Relaxed structures from a DFT study of the etch step (*Si)Si(OH)3 + H2O(g) → *SiH + Si(OH)4(g) (H2O breaking the last Si-Si back bond; once the site has reacted with 2 H2O) on Si(111), with one H on each top Si atom

They can include metastable forms, forms that only their symmetry keeps from distorting, and reference structures, such as a clean host or a free molecule. Many lattices were held, and may come from another functional. Learned potentials proposed many of the starting structures, and made any amorphous part.

A slab (24 H, 4 O and 54 Si atoms), relaxed in r2SCAN+rVV10 with the first 27 atoms held:
82
Lattice="11.531 0 0 -5.7655 9.9861 0 0 0 27.5" pbc="T T F"
H 1.922 1.11 6
H 5.765 1.11 6
H 9.609 1.11 6
H 0 4.438 6
H 3.844 4.438 6
H 7.687 4.438 6
H -1.922 7.767 6
H 1.922 7.767 6
H 5.766 7.767 6
Si 1.922 1.11 7.496
Si 5.765 1.11 7.496
Si 9.609 1.11 7.496
Si 0 4.438 7.496
Si 3.844 4.438 7.496
Si 7.687 4.438 7.496
Si -1.922 7.767 7.496
Si 1.922 7.767 7.496
Si 5.766 7.767 7.496
Si 0 0 8.28
Si 3.844 0 8.28
Si 7.687 0 8.28
Si -1.922 3.329 8.28
Si 1.922 3.329 8.28
Si 5.766 3.329 8.28
Si -3.844 6.657 8.28
Si 0 6.657 8.28
Si 3.844 6.657 8.28
Si 3.847 0.001 10.625
Si -1.921 3.33 10.627
Si 5.77 3.332 10.632
Si 1.923 3.353 10.635
Si 0.034 6.638 10.631
Si 3.835 6.645 10.633
Si -3.832 6.652 10.615
Si 1.923 9.98 10.627
Si 5.758 9.981 10.626
Si 0.006 2.218 11.397
Si 3.839 2.225 11.407
Si 7.69 2.215 11.406
Si -1.908 5.552 11.405
Si 5.778 5.557 11.399
Si -3.845 8.87 11.391
Si -0.002 8.865 11.395
Si 3.843 8.865 11.415
Si 1.94 5.545 11.504
Si -0.028 2.236 13.747
Si 5.848 5.581 13.738
Si -3.872 8.808 13.738
Si 0.005 8.85 13.737
Si 3.828 2.104 13.756
Si 7.686 2.221 13.755
Si -1.929 5.541 13.757
Si 3.806 8.855 13.766
Si 2.087 5.476 13.852
H 4.619 4.908 14.207
Si 1.874 1.033 14.424
H 3.66 3.452 14.363
Si 0.051 4.503 14.405
Si 5.783 1.066 14.489
Si 9.598 1.094 14.514
Si 7.708 4.431 14.531
Si 1.883 7.71 14.496
Si -1.922 7.761 14.514
Si 5.738 7.763 14.53
H 3.253 5.189 15.74
H -0.042 4.464 15.942
H 1.872 0.994 15.956
H 5.806 1.05 15.995
H 9.61 1.115 16.013
H 7.707 4.426 16.028
H -1.928 7.772 16.012
H 1.872 7.803 15.992
H 5.776 7.773 16.025
H 1.035 3.773 16.54
H 1.768 2.303 16.551
O 3.544 5.141 16.7
H 4.686 2.256 16.769
O 1.721 3.195 17.018
O 4.192 2.555 17.546
Si 3.254 3.857 17.582
O 2.999 4.29 19.108
H 3.253 3.673 19.798

A slab (24 H, 4 O and 54 Si atoms), relaxed in r2SCAN+rVV10 with the first 27 atoms held:
82
Lattice="11.531 0 0 -5.7655 9.9861 0 0 0 27.5" pbc="T T F"
H 1.922 1.11 6
H 5.765 1.11 6
H 9.609 1.11 6
H 0 4.438 6
H 3.844 4.438 6
H 7.687 4.438 6
H -1.922 7.767 6
H 1.922 7.767 6
H 5.766 7.767 6
Si 1.922 1.11 7.496
Si 5.765 1.11 7.496
Si 9.609 1.11 7.496
Si 0 4.438 7.496
Si 3.844 4.438 7.496
Si 7.687 4.438 7.496
Si -1.922 7.767 7.496
Si 1.922 7.767 7.496
Si 5.766 7.767 7.496
Si 0 0 8.28
Si 3.844 0 8.28
Si 7.687 0 8.28
Si -1.922 3.329 8.28
Si 1.922 3.329 8.28
Si 5.766 3.329 8.28
Si -3.844 6.657 8.28
Si 0 6.657 8.28
Si 3.844 6.657 8.28
Si 3.846 0.001 10.625
Si -1.92 3.331 10.627
Si 5.77 3.332 10.632
Si 1.923 3.355 10.635
Si 0.035 6.641 10.633
Si 3.835 6.646 10.633
Si -3.831 6.652 10.614
Si 1.923 9.98 10.628
Si 5.757 9.981 10.625
Si 0.007 2.218 11.396
Si 3.838 2.225 11.405
Si 7.69 2.215 11.405
Si -1.906 5.552 11.403
Si 5.779 5.557 11.397
Si -3.846 8.87 11.39
Si -0.003 8.868 11.398
Si 3.843 8.866 11.417
Si 1.94 5.547 11.505
Si -0.026 2.236 13.746
Si 5.852 5.576 13.737
Si -3.878 8.801 13.736
Si 0.001 8.861 13.742
Si 3.822 2.106 13.753
Si 7.689 2.225 13.753
Si -1.921 5.544 13.755
Si 3.804 8.856 13.768
Si 2.09 5.483 13.855
H 4.639 4.878 14.205
Si 1.874 1.026 14.42
H 3.625 3.456 14.35
Si 0.056 4.504 14.405
Si 5.78 1.08 14.492
Si 9.599 1.096 14.514
Si 7.718 4.435 14.528
Si 1.878 7.716 14.499
Si -1.923 7.765 14.513
Si 5.732 7.757 14.532
H 3.273 5.186 15.731
H -0.042 4.463 15.941
H 1.876 0.99 15.952
H 5.802 1.066 15.998
H 9.609 1.121 16.013
H 7.716 4.43 16.025
H -1.934 7.775 16.01
H 1.869 7.806 15.996
H 5.775 7.769 16.027
H 1.781 2.304 16.536
H 1.042 3.771 16.533
O 3.575 5.132 16.687
H 4.706 2.258 16.806
O 1.732 3.195 17.004
O 4.189 2.553 17.569
Si 3.259 3.861 17.579
O 2.98 4.319 19.094
H 3.149 3.688 19.796

A slab (24 H, 4 O and 54 Si atoms), relaxed in r2SCAN+rVV10 with the first 27 atoms held:
82
Lattice="11.531 0 0 -5.7655 9.9861 0 0 0 27.5" pbc="T T F"
H 1.922 1.11 6
H 5.765 1.11 6
H 9.609 1.11 6
H 0 4.438 6
H 3.844 4.438 6
H 7.687 4.438 6
H -1.922 7.767 6
H 1.922 7.767 6
H 5.766 7.767 6
Si 1.922 1.11 7.496
Si 5.765 1.11 7.496
Si 9.609 1.11 7.496
Si 0 4.438 7.496
Si 3.844 4.438 7.496
Si 7.687 4.438 7.496
Si -1.922 7.767 7.496
Si 1.922 7.767 7.496
Si 5.766 7.767 7.496
Si 0 0 8.28
Si 3.844 0 8.28
Si 7.687 0 8.28
Si -1.922 3.329 8.28
Si 1.922 3.329 8.28
Si 5.766 3.329 8.28
Si -3.844 6.657 8.28
Si 0 6.657 8.28
Si 3.844 6.657 8.28
Si -0.001 0.003 10.627
Si 3.847 0.001 10.619
Si -1.92 3.325 10.628
Si 1.926 3.328 10.636
Si 5.765 3.326 10.637
Si 0 6.656 10.618
Si 3.841 6.656 10.635
Si 7.682 6.655 10.621
Si 1.926 9.984 10.628
Si 0.004 2.22 11.421
Si 3.846 2.211 11.426
Si 7.69 2.216 11.416
Si -1.924 5.548 11.395
Si 1.915 5.549 11.419
Si 5.765 5.547 11.423
Si -3.84 8.877 11.394
Si 0.002 8.874 11.4
Si 3.849 8.875 11.421
Si -1.91 5.553 13.736
Si -3.833 8.886 13.735
Si 0.004 8.874 13.744
Si 3.858 2.093 13.775
Si 0.006 2.225 13.775
Si 7.69 2.21 13.767
Si 1.816 5.6 13.765
Si 5.884 5.626 13.77
Si 3.859 8.875 13.774
H 3.882 3.448 14.34
H 2.991 4.921 14.324
H 4.721 4.966 14.385
Si 1.912 1.082 14.533
Si 5.793 1.067 14.542
Si 9.616 1.11 14.528
Si -0.038 4.442 14.542
Si 7.739 4.436 14.508
Si -1.919 7.769 14.506
Si 1.911 7.795 14.515
Si 5.807 7.813 14.543
H 1.894 1.009 16.028
H 5.803 1.037 16.035
H 9.612 1.114 16.024
H 7.76 4.445 16.008
H -0.102 4.47 16.032
H -1.922 7.765 16.001
H 1.872 7.816 16.016
H 5.845 7.836 16.034
H 5.769 4.129 16.602
O 2.518 3.72 16.833
O 3.87 5.962 17.04
H 3.053 6.462 16.952
H 2.133 2.956 17.27
O 5.226 3.753 17.302
Si 3.776 4.432 17.591
O 3.465 4.272 19.182
H 4.198 4.401 19.787

A slab (24 H, 4 O and 54 Si atoms), relaxed in r2SCAN+rVV10 with the first 27 atoms held:
82
Lattice="11.531 0 0 -5.7655 9.9861 0 0 0 27.5" pbc="T T F"
H 1.922 1.11 6
H 5.765 1.11 6
H 9.609 1.11 6
H 0 4.438 6
H 3.844 4.438 6
H 7.687 4.438 6
H -1.922 7.767 6
H 1.922 7.767 6
H 5.766 7.767 6
Si 1.922 1.11 7.496
Si 5.765 1.11 7.496
Si 9.609 1.11 7.496
Si 0 4.438 7.496
Si 3.844 4.438 7.496
Si 7.687 4.438 7.496
Si -1.922 7.767 7.496
Si 1.922 7.767 7.496
Si 5.766 7.767 7.496
Si 0 0 8.28
Si 3.844 0 8.28
Si 7.687 0 8.28
Si -1.922 3.329 8.28
Si 1.922 3.329 8.28
Si 5.766 3.329 8.28
Si -3.844 6.657 8.28
Si 0 6.657 8.28
Si 3.844 6.657 8.28
Si 7.679 0.001 10.626
Si 11.518 0.006 10.62
Si 5.759 3.336 10.627
Si 9.601 3.328 10.626
Si -3.807 6.677 10.586
Si 3.848 6.651 10.644
Si -1.919 9.978 10.606
Si 1.928 3.326 10.652
Si 0.059 6.62 10.673
Si 5.818 5.581 11.34
Si -0.008 2.221 11.413
Si 3.844 2.194 11.408
Si 7.673 2.221 11.409
Si -1.917 5.552 11.391
Si -3.849 8.885 11.371
Si -0.007 8.863 11.391
Si 3.834 8.878 11.408
Si 1.99 5.505 11.583
Si -2.048 5.565 13.726
Si 5.767 5.652 13.656
Si -3.901 8.893 13.701
Si -0.081 8.91 13.728
Si 3.773 2.113 13.751
Si -0.047 2.236 13.76
Si 7.626 2.229 13.759
Si 3.797 8.899 13.756
H 4.439 5.057 13.872
Si 1.832 5.571 14.035
H 3.733 3.522 14.181
Si 1.844 1.075 14.529
Si 5.717 1.11 14.534
Si 9.557 1.133 14.512
Si -0.176 4.455 14.526
Si 7.574 4.45 14.505
Si -1.995 7.782 14.49
Si 5.735 7.813 14.501
Si 1.829 7.864 14.52
H 1.816 0.922 16.01
H 5.738 1.076 16.028
H 9.569 1.127 16.011
H -0.332 4.375 16.011
H 7.594 4.479 16.001
H -1.989 7.781 15.987
H 5.81 7.829 15.991
H 1.833 8.065 16.011
Si 2.8 4.893 16.108
O 4.341 5.419 16.299
O 2.7 3.325 16.522
H 4.767 5.153 17.121
H 1.697 6.583 17.125
H 1.985 3.107 17.164
O 1.811 5.631 17.224
H -0.169 3.021 17.973
H 0.734 4.24 18.203
O 0.682 3.279 18.34

A slab (24 H, 4 O and 54 Si atoms), relaxed in r2SCAN+rVV10 with the first 27 atoms held:
82
Lattice="11.531 0 0 -5.7655 9.9861 0 0 0 27.5" pbc="T T F"
H 1.922 1.11 6
H 5.765 1.11 6
H 9.609 1.11 6
H 0 4.438 6
H 3.844 4.438 6
H 7.687 4.438 6
H -1.922 7.767 6
H 1.922 7.767 6
H 5.766 7.767 6
Si 1.922 1.11 7.496
Si 5.765 1.11 7.496
Si 9.609 1.11 7.496
Si 0 4.438 7.496
Si 3.844 4.438 7.496
Si 7.687 4.438 7.496
Si -1.922 7.767 7.496
Si 1.922 7.767 7.496
Si 5.766 7.767 7.496
Si 0 0 8.28
Si 3.844 0 8.28
Si 7.687 0 8.28
Si -1.922 3.329 8.28
Si 1.922 3.329 8.28
Si 5.766 3.329 8.28
Si -3.844 6.657 8.28
Si 0 6.657 8.28
Si 3.844 6.657 8.28
Si 7.686 0.003 10.628
Si 11.517 0.005 10.619
Si 1.923 3.336 10.642
Si 5.765 3.336 10.626
Si 9.603 3.336 10.624
Si -3.834 6.661 10.605
Si -1.916 9.95 10.589
Si 0.06 6.625 10.673
Si 3.844 6.652 10.653
Si 3.842 2.173 11.325
Si -0.007 2.223 11.401
Si 7.682 2.225 11.409
Si -1.915 5.561 11.389
Si 5.785 5.563 11.408
Si -3.851 8.881 11.365
Si 0.002 8.868 11.399
Si 3.838 8.878 11.422
Si 1.989 5.512 11.592
Si 3.765 2.136 13.637
Si -0.05 2.251 13.743
Si -1.989 5.591 13.723
Si -3.879 8.906 13.692
Si -0.065 8.944 13.737
Si 7.652 2.258 13.757
Si 5.827 5.663 13.752
Si 3.799 8.892 13.774
H 3.643 3.57 13.967
Si 1.847 5.592 14.045
H 4.581 5.01 14.201
Si 1.861 1.105 14.474
Si 9.568 1.131 14.511
Si 5.71 1.171 14.493
Si -0.141 4.459 14.535
Si 7.665 4.472 14.529
Si -1.972 7.809 14.495
Si 5.766 7.853 14.53
Si 1.824 7.882 14.563
H 1.912 1.051 15.968
H 9.588 1.136 16.009
H 5.672 1.182 15.992
H -0.335 4.345 16.01
H 7.699 4.471 16.024
H -1.985 7.807 15.99
H 1.813 8.047 16.047
H 5.925 7.968 16.006
H 4.184 3.255 16.132
Si 2.891 5.13 16.148
O 4.101 6.209 16.41
O 3.374 3.595 16.525
O 1.724 5.464 17.23
H 4.044 6.659 17.259
H 0.39 2.435 17.623
H 1.898 2.706 17.631
H 1.281 4.677 17.612
O 1.071 2.94 18.08

A slab (24 H, 4 O and 54 Si atoms), relaxed in r2SCAN+rVV10 with the first 27 atoms held:
82
Lattice="11.531 0 0 -5.7655 9.9861 0 0 0 27.5" pbc="T T F"
H 1.922 1.11 6
H 5.765 1.11 6
H 9.609 1.11 6
H 0 4.438 6
H 3.844 4.438 6
H 7.687 4.438 6
H -1.922 7.767 6
H 1.922 7.767 6
H 5.766 7.767 6
Si 1.922 1.11 7.496
Si 5.765 1.11 7.496
Si 9.609 1.11 7.496
Si 0 4.438 7.496
Si 3.844 4.438 7.496
Si 7.687 4.438 7.496
Si -1.922 7.767 7.496
Si 1.922 7.767 7.496
Si 5.766 7.767 7.496
Si 0 0 8.28
Si 3.844 0 8.28
Si 7.687 0 8.28
Si -1.922 3.329 8.28
Si 1.922 3.329 8.28
Si 5.766 3.329 8.28
Si -3.844 6.657 8.28
Si 0 6.657 8.28
Si 3.844 6.657 8.28
Si 7.684 0.004 10.628
Si 11.516 0.005 10.619
Si 1.924 3.335 10.643
Si 5.762 3.336 10.626
Si 9.602 3.335 10.624
Si -3.834 6.662 10.604
Si -1.917 9.949 10.59
Si 0.06 6.623 10.673
Si 3.842 6.653 10.652
Si 3.842 2.172 11.33
Si -0.007 2.223 11.399
Si 7.68 2.226 11.408
Si -1.917 5.56 11.388
Si 5.785 5.565 11.404
Si -3.852 8.881 11.365
Si 0.001 8.866 11.398
Si 3.836 8.88 11.423
Si 1.989 5.51 11.593
Si 3.77 2.13 13.644
Si -0.051 2.253 13.741
Si -1.998 5.59 13.721
Si 5.82 5.667 13.746
Si -3.881 8.908 13.694
Si -0.065 8.936 13.737
Si 7.649 2.257 13.757
Si 3.798 8.896 13.774
H 3.672 3.564 13.979
Si 1.843 5.591 14.045
H 4.563 5.026 14.179
Si 1.859 1.107 14.477
Si 9.567 1.136 14.51
Si 5.713 1.161 14.496
Si -0.147 4.462 14.532
Si 7.653 4.471 14.527
Si -1.976 7.807 14.495
Si 5.762 7.855 14.53
Si 1.826 7.88 14.563
H 1.899 1.051 15.971
H 5.678 1.167 15.994
H 9.588 1.151 16.008
H -0.339 4.348 16.006
H 7.693 4.471 16.022
H -1.987 7.804 15.99
H 1.816 8.042 16.047
H 5.914 7.957 16.007
H 4.113 3.21 16.143
Si 2.873 5.119 16.153
O 4.116 6.158 16.419
O 3.309 3.571 16.532
O 1.713 5.482 17.232
H 4.097 6.571 17.289
H 1.806 2.714 17.626
H 1.257 4.706 17.624
H 0.288 2.495 17.667
O 1.001 2.978 18.098

A slab (24 H, 4 O and 54 Si atoms), relaxed in r2SCAN+rVV10 with the first 27 atoms held:
82
Lattice="11.531 0 0 -5.7655 9.9861 0 0 0 27.5" pbc="T T F"
H 1.922 1.11 6
H 5.765 1.11 6
H 9.609 1.11 6
H 0 4.438 6
H 3.844 4.438 6
H 7.687 4.438 6
H -1.922 7.767 6
H 1.922 7.767 6
H 5.766 7.767 6
Si 1.922 1.11 7.496
Si 5.765 1.11 7.496
Si 9.609 1.11 7.496
Si 0 4.438 7.496
Si 3.844 4.438 7.496
Si 7.687 4.438 7.496
Si -1.922 7.767 7.496
Si 1.922 7.767 7.496
Si 5.766 7.767 7.496
Si 0 0 8.28
Si 3.844 0 8.28
Si 7.687 0 8.28
Si -1.922 3.329 8.28
Si 1.922 3.329 8.28
Si 5.766 3.329 8.28
Si -3.844 6.657 8.28
Si 0 6.657 8.28
Si 3.844 6.657 8.28
Si 7.685 0.004 10.628
Si 11.517 0.005 10.619
Si 1.922 3.337 10.642
Si 5.764 3.337 10.626
Si 9.603 3.337 10.623
Si -3.834 6.663 10.605
Si -1.917 9.952 10.59
Si 0.06 6.626 10.673
Si 3.844 6.653 10.653
Si 3.842 2.175 11.327
Si -0.008 2.223 11.4
Si 7.682 2.227 11.408
Si -1.916 5.561 11.388
Si 5.786 5.565 11.408
Si -3.851 8.882 11.364
Si 0.001 8.869 11.397
Si 3.838 8.879 11.422
Si 1.989 5.513 11.593
Si 3.764 2.138 13.639
Si -0.05 2.253 13.741
Si -1.99 5.594 13.721
Si -3.882 8.908 13.692
Si -0.067 8.946 13.736
Si 7.652 2.259 13.757
Si 5.827 5.663 13.751
Si 3.798 8.894 13.773
H 3.643 3.572 13.969
Si 1.845 5.595 14.046
H 4.579 5.009 14.196
Si 1.86 1.107 14.475
Si 9.569 1.134 14.51
Si 5.71 1.172 14.493
Si -0.142 4.461 14.533
Si 7.665 4.472 14.528
Si -1.974 7.811 14.493
Si 5.763 7.854 14.53
Si 1.822 7.885 14.562
H 1.906 1.053 15.969
H 9.591 1.141 16.008
H 5.672 1.181 15.992
H -0.337 4.346 16.008
H 7.706 4.471 16.023
H -1.985 7.81 15.988
H 5.922 7.969 16.006
H 1.81 8.053 16.045
H 4.166 3.25 16.136
Si 2.886 5.133 16.149
O 4.102 6.205 16.408
O 3.359 3.597 16.53
O 1.721 5.477 17.229
H 4.068 6.633 17.271
H 1.874 2.715 17.647
H 1.274 4.693 17.614
H 0.362 2.46 17.667
O 1.055 2.967 18.103
